Relaxed point defects in NiS24Ca25 (Immm)

Each is one defect in a periodic cell, named by the atoms that it adds and removes. Nearby atoms may have rearranged, and its site needn't be the most stable one. Unless it was free, the lattice is the bulk crystal's, which may come from another functional.

One S vacancy (Ca75Ni3S71), relaxed in r2SCAN:
149
Lattice="12.0705 0 0 6.0353 -10.0778 -14.2388 -12.0705 20.1556 0" pbc="T T T"
Ca 8.058 -8.049 -14.226
Ca 16.083 -8.049 -14.226
S 6.035 -6.042 -14.235
Ca 12.071 -0.004 -14.236
Ca 0 4.013 -14.231
Ca 4.032 4.022 -14.23
Ca 8.038 4.022 -14.23
Ca 0 7.99 -14.182
Ca -4.004 8.055 -14.237
Ca 4.004 8.055 -14.237
S 12.071 -8.06 -11.399
S 8.042 -8.049 -11.379
S 16.099 -8.049 -11.379
Ca 10.06 -6.05 -11.395
Ca 14.081 -6.05 -11.395
Ca 6.035 -6.048 -11.39
S 4.022 -4.027 -11.388
S 8.048 -4.027 -11.388
S 12.071 -4.028 -11.387
Ca 2.011 -2.017 -11.389
Ca 6.035 -2.017 -11.399
Ca 10.059 -2.017 -11.389
S 0 0 -11.386
S 4.024 -0.001 -11.389
S 8.047 -0.001 -11.389
Ca 2.012 2.014 -11.387
Ca 6.035 2.013 -11.388
Ca 10.059 2.014 -11.387
S 0 4.026 -11.387
S 4.025 4.026 -11.389
S 8.046 4.026 -11.389
Ca -2.016 6.044 -11.382
Ca 2.016 6.044 -11.382
Ca 6.035 6.053 -11.394
S 0 8.05 -11.381
S -4.022 8.052 -11.389
S 4.022 8.052 -11.389
Ca -6.035 10.078 -11.4
Ca -2.02 10.083 -11.423
Ca 2.02 10.083 -11.423
S 6.035 -2.016 -8.551
Ca 0 12.088 -8.555
S 6.035 -6.038 -8.533
S 10.059 -6.043 -8.539
S 14.082 -6.043 -8.539
Ca 4.019 -4.036 -8.547
Ca 8.052 -4.036 -8.547
Ca 12.071 -4.03 -8.542
S 2.014 -2.014 -8.536
S 10.056 -2.014 -8.536
Ca 0 0 -8.537
Ca 4.02 0.005 -8.544
Ca 8.05 0.005 -8.544
S 2.013 2.014 -8.537
S 6.035 2.013 -8.541
S 10.057 2.014 -8.537
Ca 0 4.033 -8.538
Ca 4.024 4.035 -8.542
Ca 8.046 4.035 -8.542
S -2.011 6.046 -8.54
S 2.011 6.046 -8.54
S 6.035 6.047 -8.543
Ca -4.023 8.066 -8.549
Ca 0 8.068 -8.546
Ca 4.023 8.066 -8.549
S -6.035 10.079 -8.543
S -2.013 10.08 -8.55
S 2.013 10.08 -8.55
Ca -4.024 12.092 -8.547
Ca 4.024 12.092 -8.547
Ca 6.035 -2.016 -5.768
S 4.035 -4.017 -5.675
S 8.036 -4.017 -5.675
S 12.071 -4.028 -5.69
Ca 2.011 -2.01 -5.688
Ca 10.06 -2.01 -5.688
S 0 0.002 -5.686
S 4.04 -0.013 -5.678
S 8.03 -0.013 -5.678
Ca 2.011 2.019 -5.689
Ca 6.035 2.025 -5.696
Ca 10.059 2.019 -5.689
S 0 4.031 -5.692
S 4.021 4.034 -5.698
S 8.05 4.034 -5.698
Ca -2.011 6.05 -5.696
Ca 2.011 6.05 -5.696
Ca 6.035 6.05 -5.698
S -4.023 8.066 -5.696
S 0 8.066 -5.696
S 4.023 8.066 -5.696
Ca -6.035 10.079 -5.699
Ca -2.013 10.079 -5.703
Ca 2.013 10.079 -5.703
S -4.024 12.1 -5.691
S 0 12.096 -5.697
S 4.024 12.1 -5.691
Ca -6.035 14.11 -5.694
Ca -2.008 14.108 -5.7
Ca 2.008 14.108 -5.7
S 2.033 -2.018 -2.851
S 10.038 -2.018 -2.851
S 6.035 2.04 -2.874
Ca 0 8.064 -2.85
Ca 0 12.084 -2.85
Ca 0 0.003 -2.824
Ca 4.004 0.051 -2.828
Ca 8.067 0.051 -2.828
S 2.011 2.027 -2.847
S 10.06 2.027 -2.847
Ca 0 4.035 -2.839
Ca 4.023 4.042 -2.848
Ca 8.047 4.042 -2.848
S -2.011 6.053 -2.848
S 2.011 6.053 -2.848
S 6.035 6.057 -2.849
Ca -4.023 8.065 -2.849
Ca 4.023 8.065 -2.849
S -6.035 10.085 -2.847
S -2.013 10.081 -2.85
S 2.013 10.081 -2.85
Ca -4.024 12.09 -2.847
Ca 4.024 12.09 -2.847
S -6.035 14.137 -2.844
S -2.005 14.105 -2.847
S 2.005 14.105 -2.847
Ca -8.098 16.087 -2.838
Ca -3.973 16.087 -2.838
Ca 0 16.136 -2.84
Ni 4.115 -0.045 -0.066
Ni 7.955 -0.045 -0.066
Ca 6.035 2.024 -0.019
S 4.025 4.042 -0.002
S 8.046 4.042 -0.002
Ca -2.012 6.046 0.001
Ca 2.012 6.046 0.001
Ca 6.035 6.048 0.001
S -4.023 8.065 0.001
S 0 8.064 -0.002
S 4.023 8.065 0.001
Ca -2.013 10.074 0
Ca 2.013 10.074 0
S -4.022 12.089 0
S 0 12.087 0
S 4.022 12.089 0
S -8.046 16.098 -0.007
S -4.024 16.098 -0.007
S 0 16.123 -0.003
Ni 0 20.151 -0.001
